Relaxed structures from a DFT study of an ordered monolayer of the carboxylic acid C9H18O2 (R-COOH → RCOO* + ½ H2, R = octyl) on bare Ta(110)

They can include metastable forms, forms that only their symmetry keeps from distorting, and reference structures, such as a clean host or a free molecule. Many lattices were held, and may come from another functional. Learned potentials proposed many of the starting structures, and made any amorphous part.

A slab (18 C, 34 H, 4 O and 20 Ta atoms), relaxed in rev-vdW-DF2 with the first 10 atoms held:
76
Lattice="-6.6556 2.6893 0 -0.9508 -5.3786 0 0 0 36" pbc="T T F"
Ta -2.852 -4.034 1
Ta -6.656 -1.345 1
Ta -3.803 -1.345 1
Ta -0.951 -1.345 1
Ta -4.754 1.345 1
Ta -4.754 -2.689 3.329
Ta -1.902 -2.689 3.329
Ta -5.705 0 3.329
Ta -2.852 0 3.329
Ta 0 0 3.329
Ta -6.688 -1.369 5.632
Ta -3.822 -1.352 5.637
Ta -2.858 -4.025 5.656
Ta -0.952 -1.339 5.671
Ta -4.738 1.359 5.657
Ta -5.776 -0.024 7.943
Ta -2.863 -0.035 7.942
Ta -0.967 -5.346 8.016
Ta -1.921 -2.754 7.964
Ta -4.797 -2.712 7.99
O -3.394 -3.549 9.34
O -5.208 1.689 9.343
O -4.258 -0.49 9.436
O -1.408 -0.223 9.621
C -2.18 -4.216 9.799
C -5.265 0.347 10.008
C -1.957 -3.771 11.235
H -1.59 -2.728 11.223
C -5.141 0.443 11.511
H -6.688 -1.987 11.598
H -3.221 -0.56 11.617
H -2.96 -3.744 11.712
H -4.746 1.453 11.728
C -1.044 -4.678 12.043
H -4.581 -1.609 12.017
H -0.468 -0.333 11.953
H -6.133 0.393 11.987
C -4.19 -0.581 12.146
C -0.982 -4.29 13.522
H -0.601 -3.256 13.629
C -3.974 -0.271 13.626
H -3.575 0.759 13.719
H -2.049 -1.244 13.829
H -2.009 -4.273 13.938
H -5.761 -2.603 13.904
H -4.946 -0.259 14.154
C -6.772 -2.551 14.349
H -3.421 -2.264 14.279
C -3.029 -1.23 14.346
H -6.236 1.803 14.274
C -6.65 -2.164 15.822
C -2.838 -0.846 15.814
H -6.245 -1.136 15.899
H -2.424 0.181 15.867
H -4.767 -3.179 16.146
H -0.944 -1.847 16.125
H -1.002 -4.813 16.278
H -3.829 -0.792 16.304
C -5.765 -3.116 16.624
H -2.353 -2.819 16.557
C -1.939 -1.792 16.605
H -5.234 1.239 16.571
C -5.599 -2.71 18.088
H -5.177 -1.688 18.134
C -1.779 -1.375 18.068
H -1.358 -0.353 18.107
H -3.707 -3.739 18.422
H -6.549 0.28 18.426
H -2.776 -1.307 18.539
H -6.593 -2.648 18.567
C -4.708 -3.667 18.877
H -1.329 -3.338 18.904
C -0.897 -2.325 18.874
H -4.184 0.696 18.895
H -4.579 -3.339 19.92
H -0.772 -1.983 19.914

A slab (18 C, 34 H, 4 O and 20 Ta atoms), relaxed in rev-vdW-DF2 with the first 10 atoms held:
76
Lattice="-6.6556 2.6893 0 -0.9508 -5.3786 0 0 0 36" pbc="T T F"
Ta -2.852 -4.034 1
Ta -6.656 -1.345 1
Ta -3.803 -1.345 1
Ta -0.951 -1.345 1
Ta -4.754 1.345 1
Ta -4.754 -2.689 3.329
Ta -1.902 -2.689 3.329
Ta -5.705 0 3.329
Ta -2.852 0 3.329
Ta 0 0 3.329
Ta -2.864 -4.021 5.613
Ta -6.667 -1.363 5.618
Ta -3.792 -1.306 5.666
Ta -0.931 -1.342 5.654
Ta -4.754 1.336 5.696
Ta -7.564 -2.701 7.943
Ta -1.923 -2.695 7.869
Ta -5.725 -0.075 7.939
Ta -2.853 0.132 8.049
Ta -4.723 -2.588 8.058
O -1.493 -0.997 9.22
O -5.986 1.209 9.599
C -0.597 -2.065 9.653
O -3.301 0.497 10.14
O -4.577 -2.665 10.16
C -4.424 -3.791 10.771
H -1.6 -3.604 10.771
C -1.05 -2.664 10.98
H -1.782 -1.966 11.429
H -5.738 -0.766 11.469
C -6.583 -0.266 11.977
C -4.383 -3.788 12.275
H -6.198 0.691 12.375
H -1.951 0.041 12.496
H -5.395 -3.528 12.639
H -3.737 -2.943 12.579
H -3.615 -0.537 12.569
H -7.309 -2.152 12.724
C -2.951 0.283 12.896
C -7.097 -1.139 13.124
H -1.413 -3.435 13.481
H -5.137 -1.521 13.962
C -6.147 -1.249 14.315
C -2.896 0.348 14.421
H -3.185 -4.197 14.731
H -1.393 -1.185 14.697
H -3.055 -1.785 14.754
H -6.047 -0.254 14.793
H -3.899 0.597 14.816
H -5.772 2.123 14.86
C -2.407 -0.945 15.071
C -6.617 -2.267 15.352
H -0.975 -4.681 15.697
H -4.674 -2.661 16.222
C -5.696 -2.411 16.563
C -2.388 -0.868 16.598
H -0.898 -2.405 16.909
H -1.74 -0.026 16.91
H -2.563 -2.991 16.986
H -3.402 -0.617 16.962
H -5.295 0.933 17.015
H -5.618 -1.437 17.085
C -1.908 -2.147 17.28
C -5.229 1.903 17.545
H -6.259 2.15 17.855
H -4.273 -3.919 18.511
C -1.879 -2.04 18.806
C -4.35 1.748 18.784
H -1.269 -1.167 19.099
H -1.932 -4.181 19.23
H -2.9 -1.832 19.174
H -6.948 -0.805 19.152
H -5.245 -2.687 19.352
C -1.326 -3.294 19.482
H -4.744 0.975 19.464
H -1.317 -3.197 20.578

A slab (18 C, 34 H, 4 O and 20 Ta atoms), relaxed in rev-vdW-DF2 with the first 10 atoms held:
76
Lattice="-6.6556 2.6893 0 -0.9508 -5.3786 0 0 0 36" pbc="T T F"
Ta -2.852 -4.034 1
Ta -6.656 -1.345 1
Ta -3.803 -1.345 1
Ta -0.951 -1.345 1
Ta -4.754 1.345 1
Ta -4.754 -2.689 3.329
Ta -1.902 -2.689 3.329
Ta -5.705 0 3.329
Ta -2.852 0 3.329
Ta 0 0 3.329
Ta -2.84 -4.021 5.633
Ta -3.818 -1.363 5.636
Ta -6.656 -1.343 5.647
Ta -0.929 -1.34 5.658
Ta -4.776 1.342 5.663
Ta -2.867 0.002 7.711
Ta -1.867 -2.7 8.023
Ta -7.597 -2.655 8.068
Ta -4.795 -2.679 8.057
Ta -5.718 -0.029 8.088
O -2.206 -2.582 10.099
O -6.608 2.398 10.144
O -4.443 -2.778 10.152
O -5.797 0.307 10.158
C -3.309 -2.689 10.747
C -6.192 1.363 10.773
C -3.254 -2.695 12.247
C -6.109 1.384 12.272
H -3.481 -0.545 12.395
H -2.197 -2.77 12.544
H -7.305 -1.865 12.452
H -5.032 1.329 12.523
H -3.77 -3.6 12.618
H -4.974 -1.443 12.679
H -6.544 0.441 12.654
H -1.173 -0.092 12.765
C -3.889 -1.45 12.884
C -0.082 -0.089 12.942
C -7.393 -2.744 14.442
C -3.606 -1.409 14.386
H -2.51 -1.418 14.544
H -6.296 -2.746 14.594
H -3.85 0.725 14.643
H -0.987 -3.3 14.701
H -3.978 -2.342 14.854
H -6.807 1.701 14.915
H -5.301 -0.213 15.013
H -2.437 -4.241 15.066
C -4.2 -0.211 15.121
C -1.336 -4.237 15.178
C -3.825 -0.191 16.603
C -0.968 -4.214 16.662
H -2.722 -0.193 16.697
H -6.522 -1.527 16.763
H -5.011 -3.44 16.897
H -1.206 -2.083 16.95
H -1.312 -5.154 17.137
H -4.165 -1.132 17.077
H -2.644 -3.026 17.346
H -5.498 0.995 17.295
C -1.54 -3.025 17.429
C -4.394 0.996 17.375
C -3.987 1.004 18.849
C -1.137 -3.013 18.904
H -2.884 1.011 18.92
H -6.69 -0.312 18.977
H -5.2 -2.236 19.175
H -1.408 -0.875 19.228
H -4.311 0.059 19.322
H -1.458 -3.959 19.378
C -5.512 -3.193 19.626
H -5.662 2.166 19.624
H -2.819 -1.857 19.672
C -1.718 -1.832 19.678
H -5.177 -3.193 20.675
H -1.387 -1.831 20.728

A slab (9 C, 17 H, 2 O and 12 Ta atoms), relaxed in rev-vdW-DF2 with the first 6 atoms held:
40
Lattice="4.754 2.6893 0 -3.8032 2.6893 0 0 0 36" pbc="T T F"
Ta -1.902 1.345 1
Ta 0.951 1.345 1
Ta 0 4.034 1
Ta 0 0 3.329
Ta -0.951 2.689 3.329
Ta 1.902 2.689 3.329
Ta 2.861 4.012 5.61
Ta 0.964 1.334 5.673
Ta 0.007 4.025 5.666
Ta -0.978 2.613 7.894
Ta 1.938 2.709 7.955
Ta 0.887 5.324 8.008
O 0.522 3.612 9.382
O 2.053 1.198 9.452
C 3.286 1.86 9.758
H -0.168 1.313 11.039
C 3.305 2.264 11.209
H 2.366 2.827 11.367
H -3.125 2.543 11.572
C -0.268 0.418 11.683
H -0.58 4.029 11.818
C -0.468 0.841 13.141
H 0.796 2.601 13.094
H -1.423 1.398 13.222
H 1.614 1.141 13.663
C 0.657 1.697 13.72
H 4.157 2.627 13.769
C 0.395 2.117 15.167
H -0.563 2.674 15.216
H 1.659 3.876 15.154
H 2.464 2.414 15.732
H 0.244 1.212 15.787
C 1.507 2.971 15.775
H -2.239 2.47 17.218
C 1.231 3.393 17.22
H 0.275 3.95 17.258
H 1.079 2.49 17.841
H 3.304 3.692 17.835
C 2.351 4.246 17.816
H -2.632 1.867 18.847

A slab (9 C, 17 H, 2 O and 12 Ta atoms), relaxed in rev-vdW-DF2 with the first 6 atoms held:
40
Lattice="4.754 2.6893 0 -3.8032 2.6893 0 0 0 36" pbc="T T F"
Ta -1.902 1.345 1
Ta 0.951 1.345 1
Ta 0 4.034 1
Ta 0 0 3.329
Ta -0.951 2.689 3.329
Ta 1.902 2.689 3.329
Ta 2.868 4.013 5.617
Ta 0.968 1.339 5.67
Ta 0.005 4.019 5.662
Ta -0.978 2.627 7.932
Ta 1.955 2.701 7.962
Ta 0.9 5.328 7.962
O 0.514 3.55 9.302
O 2.112 1.293 9.567
C -0.427 4.583 9.737
H -1.912 1.613 10.907
C 3.749 2.356 11.122
H 1.012 5.33 11.067
C 2.978 3.539 11.697
H -0.111 4.175 11.805
H 1.97 3.223 12.019
H -0.014 1.804 12.457
C -0.985 1.451 12.86
H -1.943 3.396 12.91
H -0.732 0.651 13.581
C -1.644 2.599 13.617
H -2.577 2.248 14.098
H 0.226 3.518 14.168
C -0.697 3.168 14.673
H 2.229 2.452 14.871
H -0.373 2.348 15.341
C 2.549 1.618 15.524
H 0.676 5.142 15.999
H 1.637 1.279 16.054
C 3.572 2.123 16.542
H -2.001 1.437 16.825
H 0.09 3.964 17.174
C 3.067 3.258 17.428
H 2.197 2.939 18.026
H -0.908 0.91 18.128

A slab (9 C, 17 H, 2 O and 12 Ta atoms), relaxed in rev-vdW-DF2 with the first 6 atoms held:
40
Lattice="4.754 2.6893 0 -3.8032 2.6893 0 0 0 36" pbc="T T F"
Ta -1.902 1.345 1
Ta 0.951 1.345 1
Ta 0 4.034 1
Ta 0 0 3.329
Ta -0.951 2.689 3.329
Ta 1.902 2.689 3.329
Ta 0.023 4.036 5.61
Ta -1.893 1.345 5.667
Ta 0.965 1.339 5.672
Ta -0.888 2.746 7.895
Ta 1.931 2.772 8.007
Ta 0.943 5.345 7.952
O -1.33 0.998 9.383
O -2.348 3.048 9.452
C 2.192 4.354 9.757
H 0.619 2.402 11.027
C 1.812 4.202 11.206
H 0.963 4.895 11.357
H 2.268 2.11 11.593
C 1.414 2.808 11.683
H -2.103 1.904 11.818
H -0.299 1.07 13.071
C 0.918 2.862 13.131
H 0.066 3.569 13.187
H 1.338 0.81 13.685
C 0.486 1.517 13.713
H 1.709 3.298 13.772
C -0.036 1.635 15.145
H 3.517 2.521 15.122
H -0.893 2.337 15.163
H 0.743 2.1 15.781
C 4.29 2.992 15.761
H 1.346 4.981 15.755
C 3.753 3.126 17.187
H 2.889 3.817 17.183
H -1.225 3.974 17.178
H -0.233 0.916 17.822
C -0.464 4.477 17.799
H 0.397 3.793 17.879
H 2.917 1.915 18.808

A slab (18 C, 34 H, 4 O and 28 Ta atoms), relaxed in rev-vdW-DF2 with the first 14 atoms held:
84
Lattice="0 8.0679 0 -6.6556 2.6893 0 0 0 36" pbc="T T F"
Ta -1.902 1.345 1
Ta -5.705 4.034 1
Ta -2.852 4.034 1
Ta 0 4.034 1
Ta -3.803 6.723 1
Ta -0.951 6.723 1
Ta -4.754 9.412 1
Ta 0 0 3.329
Ta -3.803 2.689 3.329
Ta -0.951 2.689 3.329
Ta -4.754 5.379 3.329
Ta -1.902 5.379 3.329
Ta -5.705 8.068 3.329
Ta -2.852 8.068 3.329
Ta -1.907 1.353 5.633
Ta -5.708 4.039 5.619
Ta -2.843 4.046 5.645
Ta -6.644 6.723 5.645
Ta -4.772 9.404 5.648
Ta -3.817 6.715 5.701
Ta -0.952 6.731 5.667
Ta -3.748 2.723 7.902
Ta -0.915 2.706 7.892
Ta -2.894 8.128 7.873
Ta -0.013 0.101 7.953
Ta -4.803 5.317 8.028
Ta -5.732 8.062 7.978
Ta -1.889 5.407 8.061
O -2.255 3.579 9.312
O -1.525 7.297 9.322
O -5.963 9.465 9.532
O -3.548 5.423 9.685
C -3.595 4.022 9.776
C -0.599 6.24 9.765
H -3.701 9.464 10.65
H -0.273 3.782 10.858
C -3.916 3.497 11.162
C -0.801 5.847 11.208
H -5.014 3.496 11.274
C -3.354 2.099 11.436
H -2.251 2.125 11.356
H -1.881 5.71 11.374
H -5.603 7.438 11.512
C -0.038 4.577 11.592
H -0.478 6.701 11.839
H -3.515 4.213 11.908
H -3.437 7.533 12.344
H -0.078 1.993 12.553
C -3.753 1.558 12.805
H -4.856 9.55 12.869
C -0.391 4.082 12.994
H -2.022 8.349 13.019
H -1.492 4.003 13.085
C -3.123 8.268 13.113
H -5.32 5.489 13.244
C -6.422 5.417 13.323
H -3.454 2.284 13.589
H -0.081 4.831 13.749
H -3.188 5.641 14.092
H -6.554 2.789 14.281
C -3.478 7.747 14.505
H -4.579 7.679 14.602
C -0.151 2.206 14.706
H -1.757 6.454 14.737
H -1.254 2.151 14.783
C -2.858 6.391 14.839
H -5.108 3.574 14.925
C -6.209 3.529 15.032
H -3.156 8.489 15.262
H -6.488 5.627 15.474
H -2.957 3.766 15.84
H -6.312 8.971 16.014
C -3.212 5.896 16.242
H -4.312 5.857 16.345
C -6.561 3.029 16.434
H -1.514 4.551 16.517
H -1.006 8.373 16.541
C -2.615 4.526 16.563
C -5.968 9.723 16.744
H -4.866 9.747 16.695
H -2.864 6.637 16.986
H -6.205 3.765 17.18
H -2.901 4.182 17.57
H -6.253 9.371 17.747

A slab (18 C, 34 H, 4 O and 28 Ta atoms), relaxed in rev-vdW-DF2 with the first 14 atoms held:
84
Lattice="-9.5081 2.6893 0 -0.9508 -5.3786 0 0 0 36" pbc="T T F"
Ta -2.852 -4.034 1
Ta -9.508 -1.345 1
Ta -6.656 -1.345 1
Ta -3.803 -1.345 1
Ta -0.951 -1.345 1
Ta -7.606 1.345 1
Ta -4.754 1.345 1
Ta -7.606 -2.689 3.329
Ta -4.754 -2.689 3.329
Ta -1.902 -2.689 3.329
Ta -8.557 0 3.329
Ta -5.705 0 3.329
Ta -2.852 0 3.329
Ta 0 0 3.329
Ta -5.691 -4.024 5.604
Ta -0.959 -1.321 5.616
Ta -7.613 1.319 5.599
Ta -2.848 -4.022 5.68
Ta -6.647 -1.355 5.67
Ta -9.513 -1.335 5.695
Ta -3.804 -1.348 5.689
Ta -7.699 -2.774 7.919
Ta -1.818 -2.61 7.948
Ta -5.602 0.063 7.897
Ta -4.893 -2.705 8.022
Ta -0.064 -0.069 7.963
Ta -8.405 0.056 7.984
Ta -2.784 0.087 7.986
O -3.333 -3.505 9.328
O -1.119 -4.02 9.506
O -7.707 -1.281 9.471
O -5.368 -1.23 9.562
C -2.401 -4.572 9.757
C -6.525 -1.998 9.782
H -7.17 1.39 10.621
H -2.864 -1.337 10.939
H -3.773 0.17 11.062
C -6.56 -2.603 11.171
C -1.625 0.411 11.202
H -5.697 -3.287 11.251
C -7.863 -3.339 11.483
C -2.906 -0.374 11.483
H -0.741 -0.199 11.466
H -8.686 -2.604 11.555
H -2.526 -4.041 11.808
H -6.389 -1.786 11.903
H -8.465 -0.137 12.12
H -6.056 0.422 12.629
C -6.86 1.176 12.74
C -3.169 -0.627 12.972
C -8.186 0.461 13.011
H -4.101 -1.217 13.064
H -8.989 1.214 13.133
H -4.834 -3.978 13.195
H -2.366 -1.262 13.397
H -9.747 -1.765 13.63
H -6.582 1.79 13.62
C -3.307 0.664 13.787
H -3.264 -4.255 13.947
H -7.342 -1.191 14.125
C -8.149 -0.44 14.245
C -9.469 -1.162 14.517
H -0.77 -3.105 14.642
H -4.987 0.013 14.981
H -7.872 0.161 15.133
C -4 0.489 15.137
H -5.663 -2.851 15.187
H -0.604 -0.688 15.165
H -8.615 -2.813 15.617
C -9.419 -2.065 15.751
H -3.423 -0.21 15.773
C -5.138 -3.557 15.863
C -0.284 -0.084 16.031
H -4.148 -3.098 16.057
H -2.035 -4.735 16.239
H -9.128 -1.461 16.63
H -0.21 -0.758 16.9
H -5.958 1.278 16.973
C -5.915 -3.657 17.175
H -6.589 -1.583 17.196
C -6.081 -2.301 17.861
H -4.452 1.017 17.854
H -5.102 -1.869 18.123
H -6.672 -2.38 18.786
